Relaxed structures: Cmcm SrSn(111) on I-42m NiSi3P4(100)

4 cells of SrSn(111) on 3 of NiSi3P4(100), with [3-1-2] along [001]; the film is strained by −1.1% and −4.8% in the plane and +1.3% along its normal. The learned potential PET-MAD placed the film on the substrate, for up to three pairs of terminations. DFT then relaxed up to 6 Å on each side of the interface, with the rest of the substrate held and the rest of the film rigid, and the same atoms of each slab alone.

The interface (27 Ni, 108 P, 81 Si, 32 Sn and 32 Sr atoms), relaxed in r2SCAN+rVV10:
280
Lattice="0 10.3379 0 -15.4644 0 0 0 0 50.4" pbc="T T F"
P -11.155 2.112 7.496
P -6.001 2.112 7.496
P -0.846 2.112 7.496
P -14.8 3.817 7.474
P -9.645 3.817 7.474
P -4.49 3.817 7.474
Si -12.472 7.216 8.427
Si -7.317 7.216 8.427
Si -2.163 7.216 8.427
Si -12.939 2.878 8.652
Si -7.784 2.878 8.652
Si -2.629 2.878 8.652
Si -10.649 5.405 8.85
Si -5.494 5.405 8.85
Si -0.339 5.405 8.85
Ni -10.831 0.559 8.988
Ni -5.676 0.559 8.988
Ni -0.521 0.559 8.988
P -14.158 1.265 9.79
P -9.003 1.265 9.79
P -3.848 1.265 9.79
P -11.514 8.951 9.766
P -6.359 8.951 9.766
P -1.204 8.951 9.766
P -14.074 6.361 9.977
P -8.919 6.361 9.977
P -3.765 6.361 9.977
P -11.825 4.067 10.252
P -6.67 4.067 10.252
P -1.515 4.067 10.252
Si -10.415 2.52 11.127
Si -5.26 2.52 11.127
Si -0.105 2.52 11.127
Si -12.81 10.29 11.083
Si -7.655 10.29 11.083
Si -2.5 10.29 11.083
Si -15.32 7.797 11.181
Si -10.165 7.797 11.181
Si -5.01 7.797 11.181
Ni -13.033 5.259 11.542
Ni -7.878 5.259 11.542
Ni -2.724 5.259 11.542
P -11.571 1.187 12.532
P -6.416 1.187 12.532
P -1.261 1.187 12.532
P -14.25 3.823 12.5
P -9.095 3.823 12.5
P -3.94 3.823 12.5
P -11.566 6.489 12.479
P -6.412 6.489 12.479
P -1.257 6.489 12.479
P -14.16 9.158 12.543
P -9.006 9.158 12.543
P -3.851 9.158 12.543
Ni -10.31 0 13.79
Ni -5.155 0 13.79
Ni 0 0 13.79
Si -12.887 2.584 13.79
Si -7.732 2.584 13.79
Si -2.577 2.584 13.79
Si -10.31 5.169 13.79
Si -5.155 5.169 13.79
Si 0 5.169 13.79
Si -12.887 7.753 13.79
Si -7.732 7.753 13.79
Si -2.577 7.753 13.79
P -14.219 1.228 15.036
P -9.064 1.228 15.036
P -3.91 1.228 15.036
P -11.555 9.11 15.036
P -6.4 9.11 15.036
P -1.245 9.11 15.036
P -11.642 3.942 15.123
P -6.487 3.942 15.123
P -1.332 3.942 15.123
P -14.132 6.396 15.123
P -8.977 6.396 15.123
P -3.823 6.396 15.123
Si -12.887 0 16.368
Si -7.732 0 16.368
Si -2.577 0 16.368
Si -10.31 2.584 16.368
Si -5.155 2.584 16.368
Si 0 2.584 16.368
Ni -12.887 5.169 16.368
Ni -7.732 5.169 16.368
Ni -2.577 5.169 16.368
Si -10.31 7.753 16.368
Si -5.155 7.753 16.368
Si 0 7.753 16.368
P -14.132 3.942 17.613
P -8.977 3.942 17.613
P -3.823 3.942 17.613
P -11.642 6.396 17.613
P -6.487 6.396 17.613
P -1.332 6.396 17.613
P -11.555 1.228 17.7
P -6.4 1.228 17.7
P -1.245 1.228 17.7
P -14.219 9.11 17.7
P -9.064 9.11 17.7
P -3.91 9.11 17.7
Ni -10.31 0 18.945
Ni -5.155 0 18.945
Ni 0 0 18.945
Si -12.887 2.584 18.945
Si -7.732 2.584 18.945
Si -2.577 2.584 18.945
Si -10.31 5.169 18.945
Si -5.155 5.169 18.945
Si 0 5.169 18.945
Si -12.887 7.753 18.945
Si -7.732 7.753 18.945
Si -2.577 7.753 18.945
P -14.219 1.228 20.19
P -9.064 1.228 20.19
P -3.91 1.228 20.19
P -11.555 9.11 20.19
P -6.4 9.11 20.19
P -1.245 9.11 20.19
P -11.642 3.942 20.277
P -6.487 3.942 20.277
P -1.332 3.942 20.277
P -14.132 6.396 20.277
P -8.977 6.396 20.277
P -3.823 6.396 20.277
Si -12.887 0 21.523
Si -7.732 0 21.523
Si -2.577 0 21.523
Si -10.31 2.584 21.523
Si -5.155 2.584 21.523
Si 0 2.584 21.523
Ni -12.887 5.169 21.523
Ni -7.732 5.169 21.523
Ni -2.577 5.169 21.523
Si -10.31 7.753 21.523
Si -5.155 7.753 21.523
Si 0 7.753 21.523
P -14.132 3.942 22.768
P -8.977 3.942 22.768
P -3.823 3.942 22.768
P -11.642 6.396 22.768
P -6.487 6.396 22.768
P -1.332 6.396 22.768
P -11.555 1.228 22.855
P -6.4 1.228 22.855
P -1.245 1.228 22.855
P -14.219 9.11 22.855
P -9.064 9.11 22.855
P -3.91 9.11 22.855
Ni -10.31 0 24.1
Ni -5.155 0 24.1
Ni 0 0 24.1
Si -12.887 2.584 24.1
Si -7.732 2.584 24.1
Si -2.577 2.584 24.1
Si -10.31 5.169 24.1
Si -5.155 5.169 24.1
Si 0 5.169 24.1
Si -12.887 7.753 24.1
Si -7.732 7.753 24.1
Si -2.577 7.753 24.1
P -14.229 1.236 25.34
P -3.876 1.207 25.336
P -6.394 9.09 25.345
P -11.598 9.163 25.331
P -9.045 1.188 25.356
P -6.47 3.916 25.379
P -1.328 3.945 25.435
P -11.687 3.982 25.449
P -8.954 6.391 25.404
P -1.211 9.076 25.363
P -14.151 6.419 25.471
P -3.848 6.446 25.463
Si -10.312 2.597 26.603
Si -5.155 2.575 26.613
Ni -7.696 5.143 26.596
Ni -2.562 5.209 26.643
Si -10.332 7.764 26.555
Si -12.9 0.071 26.728
Si -15.439 2.602 26.688
Ni -12.924 5.196 26.738
Si -7.746 10.231 26.716
Si -2.541 10.302 26.674
Si -0.013 7.738 26.807
Si -5.205 7.771 26.77
P -8.955 3.908 27.822
P -3.817 3.948 27.821
P -6.37 1.183 27.94
P -11.614 6.512 27.865
P -1.228 1.226 27.995
P -11.537 1.34 28.005
P -14.242 4.021 27.993
P -6.511 6.318 27.962
P -9.097 8.927 28.035
P -1.435 6.41 28.054
P -3.905 9.185 28.097
P -14.101 9.114 28.159
Si -2.978 2.26 29.113
Si -7.907 2.369 29.114
Si -9.995 5.486 29.06
Ni -10.583 10.067 29.127
Ni -4.625 0.64 29.176
Ni -15.086 0.433 29.266
Si -12.794 2.829 29.262
Si -5.165 5.031 29.283
Si -12.027 8.342 29.267
Si -8.102 7.231 29.374
Si -2.547 7.956 29.44
Si -0.147 5.12 29.462
P -9.017 0.869 30.308
P -6.411 3.471 30.384
P -1.69 3.626 30.477
P -11.459 4.392 30.467
P -13.487 1.042 30.576
P -4.924 1.915 30.862
Sr -15.282 8.269 30.911
Sn -4.425 6.855 31.161
Sn -0.649 1.419 31.452
Sn -12.472 6.628 31.536
Sr -7.298 9.22 31.676
Sr -3.346 9.861 31.94
Sr -11.239 10.062 32.121
Sr -7.587 5.319 32.214
Sr -15.102 4.654 32.421
Sn -8.717 2.036 32.555
Sr -3.685 3.825 32.836
Sn -2.077 6.806 33.17
Sn -10.019 7.112 33.191
Sn -13.8 1.537 33.3
Sr -11.267 3.805 33.313
Sn -6.096 1.346 33.488
Sn -6.321 3.664 35.205
Sn -2.479 8.823 35.267
Sr -1.051 1.42 35.415
Sn -14.092 3.691 35.438
Sr -12.767 6.734 35.38
Sr -4.918 6.668 35.424
Sn -10.287 8.852 35.481
Sr -8.846 1.464 35.698
Sr -12.832 0.485 36.308
Sr -8.979 5.686 36.257
Sr -1.242 5.664 36.308
Sr -4.991 0.43 36.383
Sn -7.573 8.681 36.422
Sn -3.687 3.466 36.479
Sn -15.327 8.65 36.504
Sn -11.444 3.486 36.589
Sn -7.783 0.262 38.647
Sn -0.05 0.262 38.647
Sn -11.649 5.431 38.647
Sn -3.916 5.431 38.647
Sr -14.145 3.296 38.851
Sr -6.412 3.296 38.851
Sr -10.279 8.465 38.851
Sr -2.546 8.465 38.851
Sr -10.361 2.285 39.585
Sr -2.629 2.285 39.585
Sr -14.227 7.454 39.585
Sr -6.495 7.454 39.585
Sn -12.875 0.157 39.801
Sn -5.143 0.157 39.801
Sn -9.009 5.326 39.801
Sn -1.277 5.326 39.801
Sn -13.009 2.092 41.989
Sn -5.277 2.092 41.989
Sn -9.143 7.261 41.989
Sn -1.41 7.261 41.989
Sr -11.694 5.137 42.167
Sr -3.962 5.137 42.167
Sr -7.828 10.306 42.167
Sr -0.096 10.306 42.167
Sr -7.883 4.189 42.894
Sr -0.15 4.189 42.894
Sr -11.749 9.358 42.894
Sr -4.017 9.358 42.894
Sn -10.357 2.059 43.037
Sn -2.625 2.059 43.037
Sn -14.223 7.228 43.037
Sn -6.491 7.228 43.037

The strained slab of Cmcm SrSn(111) alone (32 Sn and 32 Sr atoms), relaxed in r2SCAN+rVV10:
64
Lattice="0 10.3379 0 -15.4644 0 0 0 0 24" pbc="T T F"
Sn -8.857 1.733 6.565
Sn -1.125 1.732 6.564
Sr -15.197 4.778 6.625
Sr -7.465 4.779 6.626
Sn -12.723 6.902 6.564
Sn -4.991 6.901 6.564
Sr -11.331 9.948 6.626
Sr -3.599 9.947 6.626
Sr -11.381 3.846 7.386
Sr -3.649 3.845 7.385
Sr -15.247 9.014 7.385
Sr -7.515 9.014 7.385
Sn -13.92 1.7 7.619
Sn -6.188 1.699 7.618
Sn -10.053 6.868 7.619
Sn -2.321 6.868 7.618
Sn -14.061 3.637 9.779
Sn -6.328 3.637 9.779
Sn -10.194 8.806 9.779
Sn -2.462 8.806 9.778
Sr -8.837 1.5 9.977
Sr -1.105 1.5 9.977
Sr -12.703 6.669 9.977
Sr -4.971 6.669 9.976
Sr -12.798 0.51 10.703
Sr -5.066 0.509 10.702
Sr -8.932 5.679 10.703
Sr -1.2 5.679 10.703
Sn -11.417 3.519 10.936
Sn -3.685 3.519 10.936
Sn -15.283 8.688 10.936
Sn -7.551 8.688 10.936
Sn -7.749 0.301 13.065
Sn -0.017 0.301 13.065
Sn -11.615 5.47 13.065
Sn -3.883 5.47 13.065
Sr -14.111 3.335 13.269
Sr -6.379 3.335 13.269
Sr -10.245 8.504 13.269
Sr -2.513 8.504 13.269
Sr -10.327 2.324 14.003
Sr -2.595 2.324 14.003
Sr -14.194 7.493 14.003
Sr -6.461 7.493 14.003
Sn -12.842 0.196 14.219
Sn -5.109 0.196 14.219
Sn -8.976 5.365 14.219
Sn -1.243 5.365 14.219
Sn -12.975 2.131 16.407
Sn -5.243 2.131 16.407
Sn -9.109 7.3 16.407
Sn -1.377 7.3 16.407
Sr -7.794 0.007 16.585
Sr -0.062 0.007 16.585
Sr -11.661 5.176 16.585
Sr -3.928 5.176 16.585
Sr -7.849 4.228 17.312
Sr -0.117 4.228 17.312
Sr -11.715 9.397 17.312
Sr -3.983 9.397 17.312
Sn -10.323 2.098 17.455
Sn -2.591 2.098 17.455
Sn -14.189 7.267 17.455
Sn -6.457 7.267 17.455

The interface (27 Ni, 108 P, 81 Si, 32 Sn and 32 Sr atoms), relaxed in r2SCAN+rVV10:
280
Lattice="0 10.3379 0 -15.4644 0 0 0 0 50.4" pbc="T T F"
P -13.76 4.576 7.364
P -8.605 4.576 7.364
P -3.45 4.576 7.364
P -12.168 6.228 7.428
P -7.013 6.228 7.428
P -1.859 6.228 7.428
Si -12.672 2.784 8.42
Si -7.517 2.784 8.42
Si -2.363 2.784 8.42
Si -10.366 5.339 8.696
Si -5.211 5.339 8.696
Si -0.056 5.339 8.696
Si -13.204 7.88 8.767
Si -8.049 7.88 8.767
Si -2.894 7.88 8.767
Ni -14.594 9.695 9.097
Ni -9.439 9.695 9.097
Ni -4.284 9.695 9.097
P -14.165 1.422 9.655
P -9.01 1.422 9.655
P -3.855 1.422 9.655
P -11.428 9.041 9.756
P -6.273 9.041 9.756
P -1.118 9.041 9.756
P -11.601 3.975 10.029
P -6.447 3.975 10.029
P -1.292 3.975 10.029
P -14.156 6.384 10.177
P -9.001 6.384 10.177
P -3.846 6.384 10.177
Si -12.914 10.32 10.943
Si -7.759 10.32 10.943
Si -2.604 10.32 10.943
Si -10.317 2.533 11.154
Si -5.162 2.533 11.154
Si -0.007 2.533 11.154
Ni -12.862 5.135 11.344
Ni -7.707 5.135 11.344
Ni -2.552 5.135 11.344
Si -15.436 7.822 11.263
Si -10.281 7.822 11.263
Si -5.126 7.822 11.263
P -11.596 1.187 12.469
P -6.441 1.187 12.469
P -1.286 1.187 12.469
P -14.16 3.881 12.454
P -9.005 3.881 12.454
P -3.85 3.881 12.454
P -11.626 6.439 12.473
P -6.471 6.439 12.473
P -1.316 6.439 12.473
P -14.15 9.171 12.522
P -8.995 9.171 12.522
P -3.841 9.171 12.522
Ni -10.31 0 13.761
Ni -5.155 0 13.761
Ni 0 0 13.761
Si -12.887 2.584 13.761
Si -7.732 2.584 13.761
Si -2.577 2.584 13.761
Si -10.31 5.169 13.761
Si -5.155 5.169 13.761
Si 0 5.169 13.761
Si -12.887 7.753 13.761
Si -7.732 7.753 13.761
Si -2.577 7.753 13.761
P -14.219 1.228 15.007
P -9.064 1.228 15.007
P -3.91 1.228 15.007
P -11.555 9.11 15.007
P -6.4 9.11 15.007
P -1.245 9.11 15.007
P -11.642 3.942 15.094
P -6.487 3.942 15.094
P -1.332 3.942 15.094
P -14.132 6.396 15.094
P -8.977 6.396 15.094
P -3.823 6.396 15.094
Si -12.887 0 16.339
Si -7.732 0 16.339
Si -2.577 0 16.339
Si -10.31 2.584 16.339
Si -5.155 2.584 16.339
Si 0 2.584 16.339
Ni -12.887 5.169 16.339
Ni -7.732 5.169 16.339
Ni -2.577 5.169 16.339
Si -10.31 7.753 16.339
Si -5.155 7.753 16.339
Si 0 7.753 16.339
P -14.132 3.942 17.584
P -8.977 3.942 17.584
P -3.823 3.942 17.584
P -11.642 6.396 17.584
P -6.487 6.396 17.584
P -1.332 6.396 17.584
P -11.555 1.228 17.671
P -6.4 1.228 17.671
P -1.245 1.228 17.671
P -14.219 9.11 17.671
P -9.064 9.11 17.671
P -3.91 9.11 17.671
Ni -10.31 0 18.916
Ni -5.155 0 18.916
Ni 0 0 18.916
Si -12.887 2.584 18.916
Si -7.732 2.584 18.916
Si -2.577 2.584 18.916
Si -10.31 5.169 18.916
Si -5.155 5.169 18.916
Si 0 5.169 18.916
Si -12.887 7.753 18.916
Si -7.732 7.753 18.916
Si -2.577 7.753 18.916
P -14.219 1.228 20.161
P -9.064 1.228 20.161
P -3.91 1.228 20.161
P -11.642 3.942 20.248
P -6.487 3.942 20.248
P -1.332 3.942 20.248
P -14.132 6.396 20.248
P -8.977 6.396 20.248
P -3.823 6.396 20.248
P -11.555 9.11 20.161
P -6.4 9.11 20.161
P -1.245 9.11 20.161
Si -12.887 0 21.494
Si -7.732 0 21.494
Si -2.577 0 21.494
Si -10.31 2.584 21.494
Si -5.155 2.584 21.494
Si 0 2.584 21.494
Ni -12.887 5.169 21.494
Ni -7.732 5.169 21.494
Ni -2.577 5.169 21.494
Si -10.31 7.753 21.494
Si -5.155 7.753 21.494
Si 0 7.753 21.494
P -14.132 3.942 22.739
P -8.977 3.942 22.739
P -3.823 3.942 22.739
P -11.642 6.396 22.739
P -6.487 6.396 22.739
P -1.332 6.396 22.739
P -11.555 1.228 22.826
P -6.4 1.228 22.826
P -1.245 1.228 22.826
P -14.219 9.11 22.826
P -9.064 9.11 22.826
P -3.91 9.11 22.826
Ni -10.31 0 24.071
Ni -5.155 0 24.071
Ni 0 0 24.071
Si -12.887 2.584 24.071
Si -7.732 2.584 24.071
Si -2.577 2.584 24.071
Si -10.31 5.169 24.071
Si -5.155 5.169 24.071
Si 0 5.169 24.071
Si -12.887 7.753 24.071
Si -7.732 7.753 24.071
Si -2.577 7.753 24.071
P -14.202 1.22 25.293
P -3.902 1.241 25.293
P -11.561 9.101 25.338
P -6.441 9.14 25.346
P -1.232 9.112 25.286
P -9.026 1.19 25.353
P -11.602 3.894 25.429
P -6.51 3.938 25.381
P -1.321 3.916 25.383
P -14.131 6.412 25.412
P -9.016 6.433 25.415
P -3.865 6.446 25.387
Ni -2.648 5.131 26.534
Si -2.547 0.015 26.606
Si -5.173 2.594 26.607
Ni -12.812 5.22 26.614
Ni -7.773 5.159 26.597
Si -12.885 0.022 26.689
Si -10.25 2.53 26.701
Si -15.405 2.588 26.652
Si -10.369 7.732 26.741
Si -5.175 7.807 26.661
Si -0.034 7.76 26.654
Si -7.737 10.32 26.802
P -3.849 3.935 27.843
P -14.104 4.007 27.815
P -6.507 6.379 27.816
P -1.448 6.402 27.757
P -1.314 1.328 27.942
P -8.946 3.919 27.909
P -6.27 1.236 28.044
P -11.627 6.318 28.029
P -14.209 9.099 28.018
P -3.85 9.167 27.96
P -11.532 1.185 28.065
P -9.162 9.067 28.186
Ni -14.674 0.875 28.356
Si -0.116 5.156 29.064
Ni -11.113 9.615 29.149
Ni -4.568 0.471 29.203
Si -3.038 2.252 29.193
Si -13.153 2.4 29.16
Si -5.144 5.229 29.195
Si -2.408 7.919 29.214
Si -7.711 2.507 29.276
Si -7.715 7.623 29.284
Si -12.774 7.847 29.331
Si -10.299 4.998 29.377
P -1.654 3.988 30.274
P -14.572 6.724 30.297
P -4.018 6.808 30.424
P -6.213 3.668 30.482
P -11.699 3.541 30.574
P -8.843 6.23 30.601
Sn -5.743 8.942 30.565
Sr -0.54 10.163 30.58
Sr -9.645 0.95 31.091
Sn -11.958 8.977 31.719
Sr -4.698 1.526 32.14
Sr -1.425 6.602 32.228
Sn -0.479 3.131 32.343
Sr -12.943 5.731 32.406
Sr -5.806 5.828 32.478
Sn -7.638 3.041 32.72
Sr -12.975 1.8 32.814
Sr -9.314 7.376 33.192
Sn -14.525 9.12 33.308
Sn -10.208 4.031 33.383
Sn -6.567 9.298 33.361
Sn -2.952 3.943 33.541
Sn -10.404 1.978 35.377
Sn -14.272 7.075 35.355
Sn -2.776 1.968 35.534
Sn -6.561 7.193 35.48
Sr -11.877 9.367 35.514
Sr -0.237 4.125 35.616
Sr -4.063 9.34 35.625
Sr -7.844 4.192 35.861
Sr -7.806 0.032 36.24
Sr -0.113 10.333 36.27
Sr -11.672 5.138 36.394
Sr -3.997 5.172 36.45
Sn -1.453 7.278 36.498
Sn -13.079 2.168 36.556
Sn -9.235 7.364 36.61
Sn -5.362 2.17 36.688
Sn -12.899 0.207 38.734
Sn -5.166 0.207 38.734
Sn -9.033 5.376 38.734
Sn -1.3 5.376 38.734
Sr -10.403 2.342 38.938
Sr -2.67 2.342 38.938
Sr -14.269 7.511 38.938
Sr -6.537 7.511 38.938
Sr -14.186 3.353 39.672
Sr -6.454 3.353 39.672
Sr -10.32 8.522 39.672
Sr -2.588 8.522 39.672
Sn -7.806 0.312 39.888
Sn -0.074 0.312 39.888
Sn -11.672 5.481 39.888
Sn -3.94 5.481 39.888
Sn -11.539 3.546 42.076
Sn -3.806 3.546 42.076
Sn -15.405 8.715 42.076
Sn -7.673 8.715 42.076
Sr -12.853 0.501 42.254
Sr -5.121 0.501 42.254
Sr -8.987 5.67 42.254
Sr -1.255 5.67 42.254
Sr -8.932 1.449 42.981
Sr -1.2 1.449 42.981
Sr -12.798 6.618 42.981
Sr -5.066 6.618 42.981
Sn -14.191 3.579 43.124
Sn -6.458 3.579 43.124
Sn -10.324 8.748 43.124
Sn -2.592 8.748 43.124
